Relaxed structures from a DFT study of atomic F adsorbed on Mo(110) precovered with 7.1 F per nm²

They can include metastable forms and reference structures, such as a clean host or a free molecule. Learned potentials proposed many of the starting structures, and made any amorphous part.

A slab (F9Mo64), relaxed in rev-vdW-DF2 with the first 32 atoms held:
73
Lattice="10.9074 0 0 -3.6358 10.2836 0 0 0 22.5" pbc="T T F"
Mo 0 0 6
Mo 2.727 0 6
Mo 5.454 0 6
Mo 8.181 0 6
Mo -0.909 2.571 6
Mo 1.818 2.571 6
Mo 4.545 2.571 6
Mo 7.272 2.571 6
Mo -1.818 5.142 6
Mo 0.909 5.142 6
Mo 3.636 5.142 6
Mo 6.363 5.142 6
Mo -2.727 7.713 6
Mo 0 7.713 6
Mo 2.727 7.713 6
Mo 5.454 7.713 6
Mo 0.909 1.285 8.226
Mo 3.636 1.285 8.226
Mo 6.363 1.285 8.226
Mo 9.089 1.285 8.226
Mo 0 3.856 8.226
Mo 2.727 3.856 8.226
Mo 5.454 3.856 8.226
Mo 8.181 3.856 8.226
Mo -0.909 6.427 8.226
Mo 1.818 6.427 8.226
Mo 4.545 6.427 8.226
Mo 7.272 6.427 8.226
Mo -1.818 8.998 8.226
Mo 0.909 8.998 8.226
Mo 3.636 8.998 8.226
Mo 6.363 8.998 8.226
Mo -0.9 2.547 10.439
Mo -1.807 5.119 10.433
Mo 3.651 5.128 10.427
Mo -2.713 7.696 10.435
Mo -3.625 10.269 10.431
Mo 1.827 10.275 10.434
Mo 1.815 2.564 10.49
Mo 4.549 2.552 10.454
Mo 7.272 2.562 10.483
Mo 0.914 5.127 10.496
Mo 6.361 5.131 10.479
Mo 0.013 7.702 10.515
Mo 2.728 7.689 10.478
Mo 5.455 7.706 10.473
Mo -0.907 10.272 10.484
Mo 4.539 10.273 10.481
Mo 3.787 1.163 12.625
Mo 9.236 1.205 12.61
Mo 2.847 3.83 12.62
Mo 8.323 3.77 12.607
Mo 7.422 6.334 12.611
Mo 4.562 6.442 12.649
Mo 6.511 8.905 12.605
Mo 1.006 8.999 12.638
Mo 3.658 9.101 12.634
Mo 0.852 1.331 12.673
Mo 6.321 1.316 12.668
Mo -0.048 3.888 12.67
Mo 5.402 3.909 12.65
Mo 2.031 6.319 12.667
Mo -0.983 6.452 12.673
Mo -1.893 9.042 12.654
F 2.195 0.486 14.106
F 7.627 0.484 14.132
F 1.317 3.033 14.093
F 6.761 3.049 14.069
F 0.307 5.552 14.102
F 5.87 5.624 14.116
F -0.622 8.13 14.079
F 4.939 8.175 14.068
F 2.019 7.927 14.172

A slab (F9Mo64), relaxed in rev-vdW-DF2 with the first 32 atoms held:
73
Lattice="10.9074 0 0 -3.6358 10.2836 0 0 0 22.5" pbc="T T F"
Mo 0 0 6
Mo 2.727 0 6
Mo 5.454 0 6
Mo 8.181 0 6
Mo -0.909 2.571 6
Mo 1.818 2.571 6
Mo 4.545 2.571 6
Mo 7.272 2.571 6
Mo -1.818 5.142 6
Mo 0.909 5.142 6
Mo 3.636 5.142 6
Mo 6.363 5.142 6
Mo -2.727 7.713 6
Mo 0 7.713 6
Mo 2.727 7.713 6
Mo 5.454 7.713 6
Mo 0.909 1.285 8.226
Mo 3.636 1.285 8.226
Mo 6.363 1.285 8.226
Mo 9.089 1.285 8.226
Mo 0 3.856 8.226
Mo 2.727 3.856 8.226
Mo 5.454 3.856 8.226
Mo 8.181 3.856 8.226
Mo -0.909 6.427 8.226
Mo 1.818 6.427 8.226
Mo 4.545 6.427 8.226
Mo 7.272 6.427 8.226
Mo -1.818 8.998 8.226
Mo 0.909 8.998 8.226
Mo 3.636 8.998 8.226
Mo 6.363 8.998 8.226
Mo -0.91 2.578 10.45
Mo -1.795 5.137 10.441
Mo 3.648 5.133 10.442
Mo 1.827 10.262 10.446
Mo 0.015 0 10.46
Mo 1.841 2.563 10.454
Mo 4.566 2.563 10.5
Mo 7.275 2.569 10.469
Mo 0.918 5.138 10.459
Mo 6.368 5.157 10.455
Mo -2.733 7.729 10.479
Mo 0.02 7.701 10.459
Mo 2.758 7.691 10.499
Mo 5.46 7.708 10.53
Mo -0.899 10.282 10.476
Mo 4.56 10.28 10.45
Mo 6.457 1.168 12.593
Mo 9.27 1.234 12.643
Mo 0.925 1.372 12.587
Mo 5.423 3.825 12.607
Mo 2.682 3.913 12.584
Mo 8.099 3.861 12.62
Mo -0.989 6.473 12.606
Mo 0.813 9.029 12.618
Mo 3.623 9.078 12.643
Mo 3.709 1.114 12.708
Mo 0.115 3.753 12.658
Mo 7.392 6.243 12.655
Mo 1.981 6.341 12.655
Mo 4.611 6.35 12.694
Mo -1.749 8.825 12.683
Mo 6.316 9.165 12.725
F 6.626 2.845 14.083
F 3.919 3.042 14.06
F 9.348 3.025 14.103
F 0.197 5.566 14.079
F 2.013 8.073 14.09
F 4.821 8.206 14.121
F 2.168 0.91 14.201
F 7.724 8.846 14.249
F 6.069 6.063 14.273

A slab (F9Mo64), relaxed in rev-vdW-DF2 with the first 32 atoms held:
73
Lattice="10.9074 0 0 -3.6358 10.2836 0 0 0 22.5" pbc="T T F"
Mo 0 0 6
Mo 2.727 0 6
Mo 5.454 0 6
Mo 8.181 0 6
Mo -0.909 2.571 6
Mo 1.818 2.571 6
Mo 4.545 2.571 6
Mo 7.272 2.571 6
Mo -1.818 5.142 6
Mo 0.909 5.142 6
Mo 3.636 5.142 6
Mo 6.363 5.142 6
Mo -2.727 7.713 6
Mo 0 7.713 6
Mo 2.727 7.713 6
Mo 5.454 7.713 6
Mo 0.909 1.285 8.226
Mo 3.636 1.285 8.226
Mo 6.363 1.285 8.226
Mo 9.089 1.285 8.226
Mo 0 3.856 8.226
Mo 2.727 3.856 8.226
Mo 5.454 3.856 8.226
Mo 8.181 3.856 8.226
Mo -0.909 6.427 8.226
Mo 1.818 6.427 8.226
Mo 4.545 6.427 8.226
Mo 7.272 6.427 8.226
Mo -1.818 8.998 8.226
Mo 0.909 8.998 8.226
Mo 3.636 8.998 8.226
Mo 6.363 8.998 8.226
Mo 7.244 2.558 10.443
Mo -0.002 0.003 10.459
Mo 2.729 0.002 10.463
Mo 1.797 2.592 10.47
Mo 4.543 2.571 10.46
Mo 9.987 2.582 10.503
Mo 0.913 5.133 10.466
Mo 3.638 5.148 10.462
Mo 6.383 5.122 10.482
Mo 9.09 5.126 10.493
Mo -2.723 7.713 10.46
Mo -0.008 7.716 10.46
Mo 2.731 7.712 10.467
Mo 5.451 7.716 10.465
Mo 1.803 10.277 10.463
Mo 4.546 10.275 10.467
Mo 6.388 1.138 12.631
Mo 1.071 1.301 12.627
Mo 8.897 1.261 12.631
Mo 3.596 1.461 12.644
Mo 2.875 3.88 12.633
Mo 5.415 4.013 12.645
Mo -0.85 6.359 12.579
Mo 1.654 6.413 12.641
Mo 4.705 6.444 12.637
Mo 7.234 6.603 12.636
Mo 0.963 8.844 12.647
Mo 6.535 9.024 12.644
Mo -0.119 3.818 12.722
Mo 3.458 8.979 12.663
Mo -1.854 9.179 12.662
Mo 8.182 3.669 12.752
F 4.994 1.3 14.213
F 0.461 2.441 14.244
F 2.194 5.103 14.215
F -2.221 6.626 14.165
F 4.076 7.699 14.221
F -0.427 9.08 14.218
F 5.865 10.257 14.206
F 6.704 3.795 14.266
F -1.453 4.141 14.336

A slab (F9Mo64), relaxed in rev-vdW-DF2 with the first 32 atoms held:
73
Lattice="10.9074 0 0 -3.6358 10.2836 0 0 0 22.5" pbc="T T F"
Mo 0 0 6
Mo 2.727 0 6
Mo 5.454 0 6
Mo 8.181 0 6
Mo -0.909 2.571 6
Mo 1.818 2.571 6
Mo 4.545 2.571 6
Mo 7.272 2.571 6
Mo -1.818 5.142 6
Mo 0.909 5.142 6
Mo 3.636 5.142 6
Mo 6.363 5.142 6
Mo -2.727 7.713 6
Mo 0 7.713 6
Mo 2.727 7.713 6
Mo 5.454 7.713 6
Mo 0.909 1.285 8.226
Mo 3.636 1.285 8.226
Mo 6.363 1.285 8.226
Mo 9.089 1.285 8.226
Mo 0 3.856 8.226
Mo 2.727 3.856 8.226
Mo 5.454 3.856 8.226
Mo 8.181 3.856 8.226
Mo -0.909 6.427 8.226
Mo 1.818 6.427 8.226
Mo 4.545 6.427 8.226
Mo 7.272 6.427 8.226
Mo -1.818 8.998 8.226
Mo 0.909 8.998 8.226
Mo 3.636 8.998 8.226
Mo 6.363 8.998 8.226
Mo -0.012 7.725 10.45
Mo 0.003 0.008 10.465
Mo 2.722 0.002 10.472
Mo 5.44 0.003 10.459
Mo 1.803 2.583 10.465
Mo 4.538 2.57 10.468
Mo 7.25 2.57 10.453
Mo 9.988 2.579 10.498
Mo -1.817 5.138 10.489
Mo 0.91 5.136 10.474
Mo 3.634 5.148 10.462
Mo 6.372 5.131 10.473
Mo -2.723 7.716 10.463
Mo 2.733 7.71 10.468
Mo 5.445 7.723 10.455
Mo 4.548 10.279 10.471
Mo 6.39 1.147 12.638
Mo 1.058 1.3 12.639
Mo -0.088 3.805 12.636
Mo 5.413 4.02 12.642
Mo 1.641 6.425 12.646
Mo 7.183 6.617 12.591
Mo 0.952 8.854 12.628
Mo 6.475 9.081 12.633
Mo 8.886 1.305 12.655
Mo 3.576 1.472 12.661
Mo 8.163 3.699 12.727
Mo 2.875 3.885 12.651
Mo -0.839 6.323 12.657
Mo 4.698 6.456 12.65
Mo 3.454 8.987 12.66
Mo -1.876 9.135 12.68
F -1.342 4.69 14.143
F -2.164 7.172 14.071
F 5.019 1.375 14.215
F 0.369 2.463 14.232
F 2.225 5.139 14.226
F 4.041 7.692 14.226
F -0.356 9.284 14.196
F 5.836 10.28 14.226
F 6.748 3.892 14.274

A slab (F9Mo64), relaxed in rev-vdW-DF2 with the first 32 atoms held:
73
Lattice="10.9074 0 0 -3.6358 10.2836 0 0 0 22.5" pbc="T T F"
Mo 0 0 6
Mo 2.727 0 6
Mo 5.454 0 6
Mo 8.181 0 6
Mo -0.909 2.571 6
Mo 1.818 2.571 6
Mo 4.545 2.571 6
Mo 7.272 2.571 6
Mo -1.818 5.142 6
Mo 0.909 5.142 6
Mo 3.636 5.142 6
Mo 6.363 5.142 6
Mo -2.727 7.713 6
Mo 0 7.713 6
Mo 2.727 7.713 6
Mo 5.454 7.713 6
Mo 0.909 1.285 8.226
Mo 3.636 1.285 8.226
Mo 6.363 1.285 8.226
Mo 9.089 1.285 8.226
Mo 0 3.856 8.226
Mo 2.727 3.856 8.226
Mo 5.454 3.856 8.226
Mo 8.181 3.856 8.226
Mo -0.909 6.427 8.226
Mo 1.818 6.427 8.226
Mo 4.545 6.427 8.226
Mo 7.272 6.427 8.226
Mo -1.818 8.998 8.226
Mo 0.909 8.998 8.226
Mo 3.636 8.998 8.226
Mo 6.363 8.998 8.226
Mo 6.375 5.13 10.45
Mo 2.748 0.001 10.453
Mo 5.46 0.001 10.468
Mo 1.815 2.576 10.471
Mo 4.558 2.568 10.459
Mo 7.275 2.569 10.473
Mo 9.996 2.563 10.466
Mo 0.918 5.132 10.455
Mo 3.63 5.144 10.468
Mo 9.086 5.138 10.462
Mo -2.728 7.716 10.49
Mo -0.009 7.724 10.473
Mo 2.728 7.707 10.463
Mo 5.453 7.719 10.475
Mo -3.626 10.276 10.498
Mo 4.559 10.272 10.465
Mo 8.939 1.272 12.641
Mo 3.607 1.425 12.639
Mo -0.112 3.775 12.631
Mo 5.412 4.003 12.628
Mo -0.821 6.238 12.591
Mo 4.721 6.43 12.646
Mo 0.95 8.835 12.644
Mo 6.45 9.05 12.636
Mo 6.421 1.1 12.661
Mo 1.112 1.267 12.654
Mo 8.238 3.72 12.681
Mo 2.908 3.868 12.661
Mo 1.664 6.4 12.65
Mo 7.203 6.532 12.659
Mo 3.488 8.97 12.652
Mo -1.803 9.155 12.726
F 8.532 5.689 14.072
F 7.702 8.165 14.144
F 9.628 0.11 14.234
F 4.983 1.2 14.215
F 0.527 2.575 14.226
F 6.721 3.584 14.198
F 2.325 5.165 14.226
F 4.139 7.716 14.226
F -0.387 8.967 14.273

A slab (F8Mo64), relaxed in rev-vdW-DF2 with the first 32 atoms held:
72
Lattice="10.9074 0 0 -3.6358 10.2836 0 0 0 22.5" pbc="T T F"
Mo 0 0 6
Mo 2.727 0 6
Mo 5.454 0 6
Mo 8.181 0 6
Mo -0.909 2.571 6
Mo 1.818 2.571 6
Mo 4.545 2.571 6
Mo 7.272 2.571 6
Mo -1.818 5.142 6
Mo 0.909 5.142 6
Mo 3.636 5.142 6
Mo 6.363 5.142 6
Mo -2.727 7.713 6
Mo 0 7.713 6
Mo 2.727 7.713 6
Mo 5.454 7.713 6
Mo 0.909 1.285 8.226
Mo 3.636 1.285 8.226
Mo 6.363 1.285 8.226
Mo 9.089 1.285 8.226
Mo 0 3.856 8.226
Mo 2.727 3.856 8.226
Mo 5.454 3.856 8.226
Mo 8.181 3.856 8.226
Mo -0.909 6.427 8.226
Mo 1.818 6.427 8.226
Mo 4.545 6.427 8.226
Mo 7.272 6.427 8.226
Mo -1.818 8.998 8.226
Mo 0.909 8.998 8.226
Mo 3.636 8.998 8.226
Mo 6.363 8.998 8.226
Mo 2.725 0.018 10.437
Mo 5.449 0.002 10.448
Mo -0.006 7.722 10.433
Mo 5.446 7.714 10.445
Mo 0.003 0.011 10.48
Mo 8.184 0.003 10.456
Mo -0.912 2.576 10.502
Mo 1.813 2.574 10.491
Mo 4.548 2.564 10.462
Mo 7.254 2.573 10.453
Mo -1.816 5.148 10.494
Mo 0.902 5.137 10.501
Mo 3.631 5.144 10.473
Mo 6.374 5.129 10.474
Mo -2.727 7.72 10.457
Mo 2.73 7.704 10.476
Mo 0.876 8.92 12.537
Mo 6.392 1.118 12.633
Mo -0.097 3.799 12.642
Mo 5.405 3.997 12.649
Mo 7.187 6.638 12.589
Mo -1.839 9.034 12.6
Mo 3.521 8.963 12.621
Mo 6.399 9.089 12.617
Mo 1.097 1.26 12.675
Mo 8.89 1.305 12.651
Mo 3.586 1.396 12.676
Mo 8.185 3.705 12.723
Mo 2.9 3.867 12.66
Mo -0.811 6.374 12.711
Mo 1.639 6.43 12.671
Mo 4.702 6.445 12.652
F -1.335 4.742 14.144
F -2.122 7.288 14.108
F 9.603 0.096 14.236
F 5.01 1.255 14.238
F 0.463 2.511 14.237
F 2.227 5.121 14.226
F 3.942 7.612 14.223
F 6.754 3.874 14.266
